Relaxed structures from a DFT study of an O vacancy near the interface of amorphous HfO2 on amorphous InGa3Zn2O8

They can include metastable forms and reference structures, such as a clean host or a free molecule. Learned potentials proposed many of the starting structures, and made any amorphous part.

A periodic cell (Ga60Hf80In20O319Zn40), relaxed in HSE06:
519
Lattice="11 11 0 -11 11 0 0 0 25.96" pbc="T T T"
O -4.743 8.437 0.021
O 6.288 8.375 0.008
Ga 0.853 4.863 0.174
Ga 0.871 15.82 0.182
O 0.619 1.335 0.391
O 0.835 12.336 0.404
Ga -9.21 9.34 0.554
Ga 1.799 9.363 0.551
O -6.735 10.989 0.64
O 4.496 5.759 0.741
O 4.261 11.003 0.663
O 4.52 16.756 0.727
O 0.58 8.007 0.768
O 0.515 19.029 0.827
O -0.748 5.839 0.942
O -7.563 8.461 0.893
O 3.449 8.468 0.913
Zn -6.263 12.889 0.95
Zn 4.724 12.904 0.999
O -0.766 16.839 0.983
In -1.272 2.445 1.101
O 7.688 9.975 1.319
O -3.276 9.932 1.357
In -1.426 13.814 1.377
O 1.804 5.495 1.676
O -3.808 5.889 1.704
Zn -3.669 11.86 1.723
Zn 7.26 11.866 1.692
O 1.839 16.485 1.663
O -3.807 16.808 1.737
Zn -3.896 7.988 1.78
Zn 7.023 8.011 1.798
In -1.207 9.85 1.829
In 9.762 9.841 1.835
O -9.98 10.35 1.948
O 0.998 10.338 1.944
Ga -6.486 9.783 2.065
Ga 4.461 9.786 2.092
Ga -9.61 12.285 2.133
O 6.208 13.622 2.137
O -4.842 13.677 2.091
Zn -5.393 15.607 2.053
Zn 5.732 15.587 2.066
Ga 1.366 12.323 2.162
O -7.867 13.029 2.169
O 3.135 13.057 2.23
Ga 0.47 6.772 2.251
Ga 0.559 17.757 2.263
O 0.569 3.008 2.412
In 3.421 6.78 2.446
O -1.907 7.786 2.351
O -1.615 11.904 2.434
In 3.499 17.78 2.425
O -2.033 18.804 2.37
O -2.125 3.726 2.549
Ga -2.104 5.611 2.535
O 9.334 11.873 2.481
O 0.521 14.071 2.455
Ga -2.086 16.826 2.526
Zn 2.591 3.84 2.699
Zn 2.677 14.873 2.716
O -5.779 8.095 2.851
O 5.195 8.079 2.867
O -5.204 11.075 2.959
O 5.736 11.058 2.985
O 1.746 18.85 3.134
O 1.679 7.835 3.156
Zn -3.363 14.172 3.304
O 4.178 4.932 3.373
O 4.277 15.948 3.371
O -7.639 10.184 3.452
O 3.299 10.162 3.469
O -0.394 16.77 3.528
O -0.414 5.774 3.551
Zn 7.536 13.868 3.627
Ga 1.462 9.642 3.728
Ga -9.453 9.664 3.721
Zn -6.922 12.031 3.669
Zn 4.004 12.001 3.723
Ga 0.15 4.06 3.897
O -0.695 9.658 3.994
Ga 0.269 15.115 3.991
O -0.753 20.659 3.975
O -9.825 11.74 4.083
O 1.157 11.778 4.074
O -2.822 6.062 4.295
O -2.758 17.092 4.313
In -1.949 7.968 4.489
Ga -4.246 10.639 4.45
Ga 6.711 10.668 4.466
In -0.92 11.817 4.496
In 10.082 11.798 4.514
In -2.001 19.041 4.548
O 1.878 4.249 4.591
O 1.984 15.327 4.582
Ga -5.566 7.876 4.705
Ga 5.403 7.866 4.716
O -3.918 8.867 4.671
O 7.049 8.902 4.687
O 3.464 6.903 4.902
O 8.009 11.96 4.945
O -4.286 14.581 4.932
O 3.492 17.936 4.87
O -0.766 2.955 5.045
O -2.919 11.821 5.017
O -0.754 14.014 5.038
O 6.587 14.571 5.096
Ga 3.438 5.05 5.162
O -7.281 12.992 5.239
Ga 3.56 16.105 5.173
O 3.67 12.928 5.315
Ga -3.745 16.191 5.531
Ga -3.784 5.194 5.551
O 1.607 9.317 5.591
O 1.603 20.284 5.565
O -5.125 6.423 5.71
O 5.929 6.433 5.697
O -5.152 11.234 5.945
O 5.856 11.236 5.989
In 1.893 12.203 6.047
In -9.063 12.299 5.995
Ga 2.747 8.036 6.138
Zn -5.829 13.915 6.051
Ga 2.766 19.035 6.13
Zn 5.057 13.884 6.184
O -6.424 8.693 6.346
O 4.569 8.682 6.348
O -1.272 7.902 6.448
O -1.271 18.923 6.475
O -0.194 0.334 6.563
O -0.172 11.341 6.575
Zn 0 9.331 6.688
Zn 0.028 20.336 6.696
Ga -0.551 3.4 6.809
O 4.139 4.512 6.795
Ga -3.559 12.034 6.768
Ga 7.439 12.09 6.769
Ga -0.542 14.403 6.824
O 4.105 15.535 6.847
Ga -6.264 10.383 7.098
Ga 4.741 10.363 7.126
O 1.067 2.655 7.308
O -0.463 5.146 7.291
O -3.059 5.191 7.271
O 1.078 13.66 7.308
O -3.033 16.176 7.252
O -0.438 16.161 7.275
Zn -5.334 7.234 7.412
Zn 5.672 7.21 7.403
O -7.979 11.015 7.361
O 3.029 10.979 7.41
O -4.643 13.328 7.518
O -1.907 2.331 7.583
Ga -1.879 6.615 7.614
O -1.869 13.332 7.607
O 6.325 13.317 7.579
Ga -1.862 17.608 7.618
O 2.043 7.43 7.716
O 2.059 18.43 7.708
O -2.673 10.754 7.822
O 8.306 10.756 7.784
O 7.41 7.635 8.225
O -3.594 7.651 8.225
Ga -1.071 11.652 8.217
Ga 9.908 11.65 8.196
Zn 0.913 5.902 8.289
Zn 0.942 16.896 8.282
O -5.206 10.421 8.58
O 5.788 10.385 8.614
In -3.311 3.61 8.68
Ga 4.248 4.656 8.729
O 0.407 9.806 8.672
In -3.287 14.596 8.666
O 0.424 20.805 8.664
Ga 4.22 15.671 8.781
O 4.55 6.636 8.873
O -6.445 6.665 8.893
Ga -3.549 9.413 8.86
Ga 7.455 9.403 8.852
Ga 2.203 10.321 8.924
Ga -8.79 10.355 8.887
Zn 1.789 2.667 9.019
Zn 1.789 13.654 9.022
O -7.213 13.882 9.14
O -0.806 6.896 9.21
Zn 5.478 12.538 9.191
Zn -5.522 12.553 9.151
O 3.781 13.876 9.158
O -0.789 17.89 9.214
Ga 2.856 7.376 9.447
Ga 2.864 18.4 9.445
O -4.961 15.633 9.535
O 2.364 5.466 9.593
O -7.532 9.192 9.566
O 3.466 9.16 9.596
O 6.018 15.64 9.569
O 2.385 16.466 9.597
Ga -0.275 8.69 10.02
O -9.038 11.789 9.963
O 1.957 11.775 9.977
O 9.907 11.985 10.027
Ga -0.263 19.689 10.012
O -2.049 9.315 10.137
O 8.956 9.31 10.118
O -1.09 11.992 10.05
O -3.821 13.055 10.078
O 7.183 13.058 10.096
In -4.677 6.645 10.195
In 6.328 6.634 10.186
O -2.133 4.161 10.444
O -2.125 15.157 10.442
O -4.576 8.843 10.471
O 6.434 8.821 10.477
O 1.339 7.831 10.601
O 1.356 18.832 10.599
Ga -1.447 5.869 10.68
Ga -6.133 9.898 10.673
Ga 4.878 9.879 10.678
O -6.165 11.716 10.75
Ga -1.437 16.864 10.68
O 1.124 3.153 10.753
O 4.828 11.699 10.772
O 1.131 14.149 10.759
Ga -2.694 11.942 11.013
Ga 8.315 11.94 11.013
Zn -10.507 11.449 11.126
Zn 0.492 11.45 11.147
O -2.857 6.858 11.169
In -7.674 13.002 11.202
In 3.32 12.997 11.208
O -2.849 17.85 11.164
Ga 1.844 4.813 11.393
Ga 1.85 15.807 11.403
Zn -3.749 14.481 11.558
Zn 7.255 14.479 11.572
O 3.531 4.02 11.692
O -0.023 5.329 11.688
Ga -3.049 8.814 11.679
Ga 7.961 8.802 11.672
O 3.539 15.02 11.696
O -0.016 16.326 11.691
O 0.101 20.601 11.843
O -5.905 6.673 11.875
O 5.096 6.668 11.863
O 0.1 9.605 11.857
In -0.706 3.148 12.036
In -0.708 14.144 12.036
O -3.311 10.693 12.207
O 7.705 10.683 12.201
O -6.47 9.381 12.383
O 4.547 9.378 12.395
Ga 4.725 5.056 12.527
Ga 1.143 8.038 12.492
O -2.63 13.106 12.497
O 8.378 13.1 12.5
Ga 4.732 16.057 12.532
Ga 1.146 19.036 12.491
O 0.005 1.29 12.812
O 2.112 6.322 12.817
O 0.003 12.297 12.831
O 2.115 17.322 12.821
O -8.17 11.957 12.92
O 2.826 11.953 12.927
O -4.78 15.107 12.97
O 6.221 15.102 12.981
Zn -5.303 8.063 13.192
Zn 5.708 8.052 13.192
O 1.274 3.72 13.339
O 1.287 14.723 13.343
O -0.401 7.412 13.404
O -3.397 8.248 13.362
O 7.614 8.239 13.359
O -0.396 18.411 13.405
Zn -0.6 10.417 13.474
Zn 10.396 10.417 13.461
Zn -7.54 10.225 13.626
Zn 3.466 10.224 13.627
O -1.292 4.206 13.802
O -1.284 15.201 13.808
Hf 0.255 5.526 13.866
Hf 0.259 16.524 13.87
Hf 1.576 1.943 14.1
O 2.12 8.619 14.05
Hf -3.574 11.798 14.094
Hf 7.425 11.795 14.089
Hf 1.581 12.947 14.109
O 2.118 19.619 14.051
O 4.302 5.244 14.37
O 4.3 16.243 14.375
Zn -2.074 7.472 14.528
Zn -2.068 18.471 14.534
Hf 3.185 6.929 14.708
O -2.063 10.683 14.732
O 8.937 10.68 14.725
O -5.257 13.022 14.714
O 5.742 13.013 14.719
Hf 3.184 17.925 14.709
O -6.078 7.942 14.968
O 4.931 7.935 14.969
Hf -5.264 15.014 15.044
O -10.466 10.782 15.059
O 0.536 10.782 15.069
Hf 5.727 15.005 15.051
O -4.867 10.615 15.277
O 6.141 10.61 15.282
O -2.511 13.13 15.34
O 8.486 13.128 15.332
O 1.661 5.688 15.36
O 1.662 16.684 15.367
O -7.695 10.585 15.523
O 3.31 10.581 15.526
O -7.959 13.449 15.494
O 3.05 13.446 15.502
O -3.684 5.049 15.59
O -0.926 5.949 15.607
O -3.675 16.052 15.593
O -0.921 16.949 15.612
O 0.419 2.177 15.76
Hf -1.872 4.091 15.797
O 0.426 13.177 15.769
Hf -1.865 15.091 15.805
Hf -1.047 11.844 16.117
Hf 9.949 11.842 16.108
Hf -6.395 11.989 16.11
Hf 4.614 11.978 16.122
O -3.042 7.903 16.15
Hf -9.422 9.452 16.151
Hf 1.585 9.455 16.158
O -3.035 18.9 16.159
Hf 6.17 8.85 16.439
Hf -4.836 8.853 16.437
O 2.716 7.679 16.597
O 2.71 18.676 16.598
O 0 8.109 16.709
O -0.001 19.107 16.718
O -0.05 4.111 17.044
O -5.587 14.929 17.031
O 5.413 14.926 17.038
Hf 1.827 2.985 17.148
Hf 0.673 6.198 17.073
O -0.045 15.109 17.052
Hf 0.678 17.197 17.082
Hf 1.836 13.985 17.155
O -5.52 7.164 17.545
O -0.902 10.379 17.512
O 10.093 10.378 17.508
O 5.487 7.167 17.551
O -5.069 12.184 17.621
O 5.946 12.185 17.632
O -2.561 4.266 17.706
Hf -1.868 8.49 17.743
O -2.555 15.261 17.714
Hf -4.159 5.602 17.81
Hf -4.153 16.601 17.812
Hf -1.867 19.484 17.756
O -1.479 1.829 17.883
O -6.059 9.679 17.941
O -3.521 9.68 17.913
O 4.945 9.688 17.932
O 7.482 9.673 17.926
O -8.846 10.097 17.883
O 2.162 10.098 17.892
O -1.473 12.821 17.898
O -7.513 12.87 17.882
O 3.499 12.868 17.892
O 2.166 4.825 18.004
O 2.171 15.824 18.013
Hf -7.321 8.059 18.437
Hf 3.686 8.068 18.438
O 1.039 1.775 18.552
O 1.053 12.785 18.562
O -2.766 6.836 18.672
O -2.764 17.827 18.685
Hf -5.733 13.823 18.804
Hf 5.275 13.82 18.814
Hf -0.95 3.642 18.893
O -0.252 5.757 18.901
Hf -0.941 14.63 18.902
O -0.251 16.747 18.91
O 1.658 7.506 18.983
O 1.65 18.497 18.985
Hf -4.61 10.918 19.224
Hf 6.402 10.918 19.235
Hf -0.941 11.404 19.271
Hf 10.064 11.42 19.255
Hf -8.352 11.497 19.312
Hf 2.658 11.501 19.323
O -4.926 15.742 19.428
O 6.071 15.745 19.427
O -0.866 8.424 19.542
O -0.874 19.41 19.559
O 3.831 6.437 19.668
O 3.827 17.438 19.678
O -4.102 13.079 19.801
O 6.906 13.076 19.817
Hf 1.77 5.617 19.914
Hf 1.771 16.612 19.923
O -6.398 11.926 19.987
O 4.614 11.919 19.998
O -7.764 9.393 20.088
O 3.259 9.399 20.092
O -2.658 10.796 20.119
O 8.363 10.79 20.13
O -10.233 10.761 20.153
O 0.778 10.767 20.159
O 0.713 3.901 20.319
O -2.158 4.514 20.25
O 0.718 14.895 20.333
O -2.152 15.498 20.263
Hf -1.548 6.494 20.433
O -6.83 14.436 20.422
O 4.184 14.429 20.439
Hf -1.545 17.472 20.447
O -1.142 2.078 20.462
Hf 0.964 8.76 20.508
O -1.129 13.063 20.478
Hf 0.955 19.754 20.515
O -4.878 9.749 20.952
O 6.149 9.737 20.957
O -8.674 12.613 21.119
O 2.342 12.608 21.144
Hf 4.723 5.315 21.175
Hf 4.731 16.311 21.184
O 0.405 6.787 21.259
O -2.95 7.688 21.308
Hf -3.422 14.256 21.287
Hf 7.596 14.263 21.29
O 0.399 17.769 21.271
O -2.935 18.666 21.333
Hf 0.535 2.31 21.546
Hf 0.544 13.306 21.563
O 2.645 5.592 21.74
Hf -2.91 9.626 21.817
Hf 8.121 9.61 21.817
O 2.646 16.577 21.75
Hf -6.654 9.033 21.853
Hf 4.367 9.038 21.866
O -0.745 9.494 21.912
O -0.717 20.475 21.941
O -4.375 4.903 21.983
O -5.713 7.175 22.009
O 5.291 7.17 22.017
Hf -6.82 12.994 21.979
Hf 4.197 12.995 22.003
O -4.388 15.896 21.987
O 2.276 8.433 22.149
O 2.26 19.411 22.15
O -1.874 5.707 22.445
O -6.86 10.948 22.49
O 4.215 10.952 22.524
O -4.813 13.129 22.482
O 6.212 13.143 22.516
O -1.884 16.673 22.487
O -2.326 2.832 22.948
Hf -3.763 6.685 22.931
O -6.793 14.961 22.882
O 4.233 14.966 22.901
Hf -3.766 17.657 22.947
O -2.366 13.822 22.961
O 0.443 3.484 23.142
Hf 1.615 6.764 23.067
Hf 1.615 17.741 23.078
O 0.409 0.939 23.24
O 0.403 14.48 23.164
O 0.42 11.936 23.253
O -3.774 8.697 23.506
O 7.23 8.68 23.506
O 8.681 10.733 23.506
O -2.336 10.756 23.486
Hf -0.354 10.15 23.728
Hf -0.322 21.141 23.755
Hf -1.377 4.405 23.887
O 0.279 8.19 23.924
Hf -1.383 15.354 23.922
O -6.752 8.914 23.992
O 4.296 8.919 24.012
O -7.873 12.706 24.015
O 3.159 12.701 24.014
O 0.29 19.169 23.959
O 3.1 6.365 24.398
Hf -3.946 13.167 24.396
Hf 7.082 13.208 24.413
O 3.096 17.362 24.405
O 0.305 5.794 24.511
O 5.785 5.947 24.479
O -5.207 5.978 24.465
Hf -7.108 10.852 24.526
Hf 3.904 10.854 24.556
O -5.017 11.266 24.587
O 0.298 16.769 24.554
Hf 1.24 2.191 24.671
O -2.504 6.527 24.706
O 6.071 11.303 24.696
Hf 1.268 13.174 24.698
O -2.523 17.505 24.746
Hf 4.115 4.481 24.751
Hf 4.139 15.496 24.773
O 1.929 10.236 24.927
O -9.135 10.26 24.948
O -2.995 3.925 25.071
Hf 7.494 9.953 25.144
O -2.979 14.853 25.144
Hf -3.518 10.013 25.168
Hf -6.362 7.473 25.339
Hf -0.818 7.372 25.388
Hf 4.626 7.455 25.354
O -5.62 13.998 25.364
O 5.398 14.008 25.411
Hf -0.828 18.346 25.398
O -0.345 3.503 25.539
O 2.312 3.83 25.462
O -1.394 9.412 25.51
O 2.332 14.832 25.451
O -1.397 20.399 25.533
O -0.357 14.455 25.627
Zn -3.794 5.5 25.805
O -2.957 12.122 25.824
Zn -3.814 16.443 25.82
O 8.203 12.295 25.89
